Relaxed crystal structures

Rb2NaIrF6 (Fm-3m), relaxed in r2SCAN:
{"group": "Fm-3m", "cell": {"a": 8.505}, "sites": [["Rb", "8c", 0.25, 0.25, 0.25], ["Na", "4a", 0, 0, 0], ["Ir", "4b", 0.5, 0.5, 0.5], ["F", "24e", 0.2629, 0, 0]]}

NaTl2BiF6 (Fm-3m), relaxed in r2SCAN:
{"group": "Fm-3m", "cell": {"a": 8.952}, "sites": [["Tl", "8c", 0.25, 0.25, 0.25], ["Na", "4a", 0, 0, 0], ["Bi", "4b", 0.5, 0.5, 0.5], ["F", "24e", 0.2488, 0, 0]]}

NaHg2TaF6 (Fm-3m), relaxed in r2SCAN:
{"group": "Fm-3m", "cell": {"a": 9.098}, "sites": [["Hg", "8c", 0.25, 0.25, 0.25], ["Na", "4a", 0, 0, 0], ["Ta", "4b", 0.5, 0.5, 0.5], ["F", "24e", 0.2896, 0, 0]]}

NaIn2AlF6 (Fm-3m), relaxed in PBEsol:
{"group": "Fm-3m", "cell": {"a": 8.288}, "sites": [["In", "8c", 0.25, 0.25, 0.25], ["Na", "4a", 0, 0, 0], ["Al", "4b", 0.5, 0.5, 0.5], ["F", "24e", 0.2792, 0, 0]]}
